Relaxed surfaces of CuLi7Ga8S16 (P-4)

Miller indices refer to the conventional cell with roughly a = 7.9 Å, c = 10.2 Å. A slab's termination, or an adsorbate's site, needn't be the most stable one. Unless it was free, the lattice is the bulk crystal's, which may come from another functional.

A (100) slab (2 Cu, 16 Ga, 14 Li and 32 S atoms), relaxed in r2SCAN+rVV10 with the first 32 atoms held:
64
Lattice="7.7697 0 0 0 10.3175 0 0 0 27.8804" pbc="T T F"
Cu 0 0 11.032
Ga 3.885 0.003 11.032
S 1.872 3.869 10.97
Ga 0 5.159 11.032
Li 3.885 5.161 11.032
S 5.808 9.067 10.963
S 5.897 3.869 11.093
S 1.962 9.067 11.1
S 3.96 1.287 12.905
S 0.062 6.448 12.904
S 7.701 1.25 12.993
Li 1.938 2.565 12.972
Ga 5.837 2.571 12.958
S 3.808 6.459 13.041
Ga 1.926 7.747 12.964
Li 5.83 7.752 12.97
S 5.761 3.859 14.84
S 1.873 9.03 14.842
Li 3.885 0 14.916
Li 0 5.157 14.916
Ga 3.885 5.159 14.916
Ga 0 10.314 14.916
S 2.009 3.859 14.993
S 5.897 9.03 14.991
S 0.068 1.25 16.839
S 3.962 6.459 16.792
S 3.81 1.287 16.928
Ga 1.933 2.571 16.875
Li 5.831 2.565 16.861
S 7.708 6.448 16.929
Ga 5.843 7.747 16.868
Li 1.94 7.752 16.863
S 5.8 3.803 6.854
S 1.913 9.003 6.869
S 2.049 3.792 7.188
Li 7.736 5.08 7.237
S 5.947 8.985 7.193
Li 3.858 10.26 7.235
Ga 4.038 4.748 7.571
Ga 0.156 9.931 7.616
Li 5.849 2.64 8.961
S 3.929 6.471 9.008
Li 1.958 7.818 8.957
S 0.037 1.286 9.116
Ga 1.929 2.569 9.101
Ga 5.831 7.741 9.088
S 3.828 1.319 9.179
S 7.719 6.475 9.174
S 1.897 3.896 18.725
S 5.8 9.089 18.704
Ga 7.767 5.151 18.816
Ga 3.849 10.298 18.802
Cu 7.693 0.157 18.911
S 5.892 3.856 18.895
S 1.886 9.106 18.864
Li 3.919 5.23 18.954
Ga 6.081 2.05 20.213
Ga 2.055 7.389 20.307
Li 2 2.441 20.607
S 4.081 1.172 20.714
S 0.096 6.395 20.714
Li 5.811 7.722 20.662
S 0.081 1.12 20.974
S 3.843 6.482 21.007

A (100) slab (2 Cu, 16 Ga, 14 Li and 32 S atoms), relaxed in r2SCAN+rVV10 with the first 32 atoms held:
64
Lattice="7.7697 0 0 0 10.3175 0 0 0 27.8754" pbc="T T F"
S 0.068 1.25 11.006
Ga 1.933 2.571 11.041
Li 5.831 2.565 11.027
S 3.962 6.459 10.958
Ga 5.843 7.747 11.034
Li 1.94 7.752 11.029
S 3.81 1.287 11.094
S 7.708 6.448 11.095
S 1.872 3.869 12.906
S 5.808 9.067 12.899
Cu 0 0 12.967
Ga 3.885 0.003 12.967
S 5.897 3.869 13.029
Ga 0 5.159 12.967
Li 3.885 5.161 12.967
S 1.962 9.067 13.036
S 3.96 1.287 14.84
S 0.062 6.448 14.84
S 7.701 1.25 14.929
Li 1.938 2.565 14.907
Ga 5.837 2.571 14.894
Ga 1.926 7.747 14.9
Li 5.83 7.752 14.906
S 3.808 6.459 14.976
S 5.761 3.859 16.775
S 1.873 9.03 16.777
Li 3.885 0 16.852
S 2.009 3.859 16.929
Li 0 5.157 16.852
Ga 3.885 5.159 16.852
S 5.897 9.03 16.927
Ga 0 10.314 16.852
S 3.912 1.237 6.827
S 0.017 6.387 6.831
S 7.664 1.233 7.193
Li 1.98 2.517 7.228
S 3.765 6.368 7.166
Li 5.851 7.661 7.228
Ga 1.781 7.327 7.541
Ga 5.67 2.176 7.551
Li 3.866 0.072 8.937
Li 7.747 5.227 8.943
S 5.784 3.878 9.005
S 1.907 9.034 8.989
Ga 3.888 5.151 9.082
Ga 0.012 10.303 9.09
S 1.991 3.892 9.181
S 5.885 9.054 9.172
S 0.038 1.307 18.724
S 3.954 6.479 18.717
Ga 1.943 2.576 18.829
Ga 5.86 7.727 18.806
S 3.842 1.315 18.867
S 7.746 6.449 18.885
Li 1.936 7.802 18.921
Li 5.798 2.662 18.969
Cu 0.107 9.958 20.235
Ga 3.769 9.933 20.319
Ga 7.608 4.754 20.352
S 1.825 3.804 20.731
Li 3.903 5.087 20.658
S 5.814 9.011 20.696
S 1.952 9.013 21.026
S 5.838 3.835 21.067

A (111) slab (3 Cu, 24 Ga, 21 Li and 48 S atoms), relaxed in r2SCAN+rVV10 with the first 32 atoms held:
96
Lattice="10.988 0 0 5.494 11.6891 0 0 0 28.0094" pbc="T T F"
S 6.833 4.746 11.919
S 12.358 4.695 11.937
S 9.607 10.529 11.931
S 15.114 10.542 11.928
Ga 5.489 2.973 12.44
Ga 13.753 8.796 12.444
Ga 10.992 2.956 12.472
Ga 8.223 8.792 12.452
S 4.058 6.999 13.009
S 1.28 1.17 13.064
S 6.766 1.185 13.057
S 9.512 7.017 13.054
Ga 2.747 5.231 13.663
Ga 8.241 5.236 13.666
Ga 5.494 11.078 13.665
Ga 10.988 11.078 13.665
S 4.124 3.5 14.182
S 9.649 3.514 14.234
S 6.861 9.338 14.189
S 12.369 9.333 14.176
Li 2.742 1.678 14.885
Li 8.246 1.679 14.882
Li 5.493 7.5 14.866
Li 10.989 7.496 14.874
S 6.97 5.722 15.485
S 12.424 5.675 15.495
S 9.716 11.577 15.494
S 15.202 11.574 15.478
Li 5.494 3.942 16.089
Cu 10.988 3.942 16.089
Li 8.241 9.789 16.09
Li 13.735 9.785 16.088
S 4.106 1.477 7.054
S 9.591 1.489 7.066
S 6.802 7.323 7.108
S 12.388 7.307 7.064
S 6.812 3.741 8.046
S 12.3 3.741 8.036
S 15.062 9.585 8.029
Ga 11.315 5.71 8.082
S 9.533 9.582 8.055
Ga 14.056 11.544 8.071
Ga 8.554 11.555 8.075
Ga 5.814 5.699 8.172
Ga 5.486 2.047 8.734
Ga 10.965 2.057 8.749
Ga 8.198 7.894 8.761
Ga 13.739 7.899 8.757
S 1.302 0.235 9.37
S 6.803 0.226 9.362
S 9.55 6.087 9.366
S 4.055 6.082 9.466
Li 2.711 4.15 9.98
Li 8.212 4.173 9.977
Li 5.466 9.997 9.971
Li 10.959 10.007 9.97
S 4.24 2.449 10.619
S 9.729 2.463 10.645
S 12.484 8.305 10.628
S 6.931 8.25 10.662
Cu 5.489 6.514 11.226
Li 2.737 0.691 11.271
Li 8.227 0.691 11.27
Li 10.979 6.542 11.27
S 6.877 2.125 16.777
S 1.336 2.176 16.761
S 4.129 7.965 16.78
S 9.632 7.978 16.787
Ga 5.53 0.368 17.293
Ga 11.013 0.388 17.273
Ga 8.277 6.236 17.274
Ga 13.743 6.227 17.283
S 4 4.432 17.934
S 9.558 4.431 17.854
S 6.776 10.296 17.949
S 12.254 10.266 17.944
Ga 2.619 2.713 18.606
Ga 8.212 2.685 18.551
Ga 5.413 8.537 18.6
Ga 10.898 8.519 18.621
S 4.071 0.905 19.009
S 9.593 0.898 18.99
S 6.849 6.747 18.992
S 12.344 6.754 19.007
Li 5.734 4.74 19.549
Li 11.261 4.721 19.487
Li 8.513 10.539 19.618
Li 13.95 10.59 19.603
Cu 5.639 1.937 20.016
S 1.657 3.168 20.536
S 7.264 3.186 20.529
S 4.455 9.007 20.538
S 9.949 8.955 20.566
Li 11.01 1.618 20.666
Li 8.258 7.467 20.668
Li 13.761 7.497 20.671

A (112) slab (3 Cu, 24 Ga, 21 Li and 48 S atoms), relaxed in r2SCAN+rVV10 with the first 32 atoms held:
96
Lattice="10.988 0 0 0 15.0727 0 0 0 23.6825" pbc="T T F"
S 1.367 8.778 10.844
S 6.875 8.777 10.831
Li 0 3.057 10.908
Cu 5.494 3.057 10.908
S 1.476 4.937 10.908
S 6.93 4.889 10.903
Li 5.495 6.812 10.901
Li 10.987 6.819 10.894
Ga 0 10.594 10.908
Ga 5.494 10.594 10.908
S 1.28 12.473 10.912
S 6.766 12.49 10.91
Ga 0.004 14.355 10.926
Ga 5.489 14.381 10.902
S 1.37 1.101 10.979
S 6.833 1.155 10.979
S 4.058 2.937 12.736
S 4.124 14.32 12.72
Ga 2.747 1.053 12.786
Ga 8.241 1.057 12.79
S 9.512 2.94 12.784
Ga 2.765 4.82 12.779
Ga 8.223 4.814 12.785
Li 2.747 8.593 12.789
Li 8.241 8.59 12.787
S 4.222 10.477 12.8
S 9.708 10.48 12.784
Li 2.742 12.368 12.799
Li 8.246 12.37 12.797
S 9.649 14.316 12.774
S 4.127 6.639 12.852
S 9.607 6.626 12.85
S 1.368 12.776 6.826
S 6.912 12.817 6.814
S 1.248 1.379 6.95
S 6.744 1.401 6.989
S 1.551 8.795 7.034
S 7.139 8.945 6.964
S 6.9 5.027 7.191
S 1.423 5.097 7.184
Li 0.172 10.701 7.225
Li 5.693 7.164 7.251
Li 5.737 10.78 7.255
Ga 0.333 14.471 7.546
Ga 5.853 14.487 7.548
Ga 0.321 3.253 7.677
Cu 0.355 7.044 7.694
Ga 5.803 3.227 7.795
Li 2.712 1.255 8.947
Ga 2.657 8.843 8.933
Ga 8.149 8.882 8.888
Li 2.659 12.503 8.851
Li 8.164 12.518 8.855
Li 8.214 1.285 8.96
S 9.552 3.237 8.994
Ga 8.245 5.171 9.032
S 4.066 6.981 9.015
S 9.546 6.986 9.002
S 4.184 14.483 9.034
S 4.038 3.211 9.101
Ga 2.768 5.179 9.057
S 4.117 10.633 9.085
S 9.618 10.653 9.096
S 9.677 14.497 9.065
S 1.385 0.868 14.638
S 1.396 4.761 14.589
S 6.873 4.77 14.61
Ga 0.012 10.234 14.642
S 6.985 0.907 14.687
S 1.304 8.426 14.667
S 6.796 8.434 14.691
Ga 5.511 10.246 14.67
S 1.247 12.233 14.677
S 6.818 12.198 14.735
Cu 10.908 14.134 14.71
Li 5.433 2.886 14.827
Li 10.924 2.902 14.823
Ga 5.397 6.549 14.79
Ga 10.9 6.537 14.773
Li 5.47 14.153 14.775
Ga 3.003 12.174 16.008
Ga 8.628 12.182 15.986
Ga 3.042 0.91 16.145
Ga 8.703 0.933 16.119
Li 8.495 4.646 16.438
Li 2.969 4.659 16.446
Li 2.923 8.235 16.434
Li 8.445 8.241 16.434
S 4.147 10.372 16.517
S 9.712 10.361 16.535
S 4.401 6.481 16.725
S 9.919 6.478 16.716
S 9.649 14.029 16.668
S 4.117 2.589 16.833
S 3.956 14.015 16.752
S 9.712 2.622 16.878
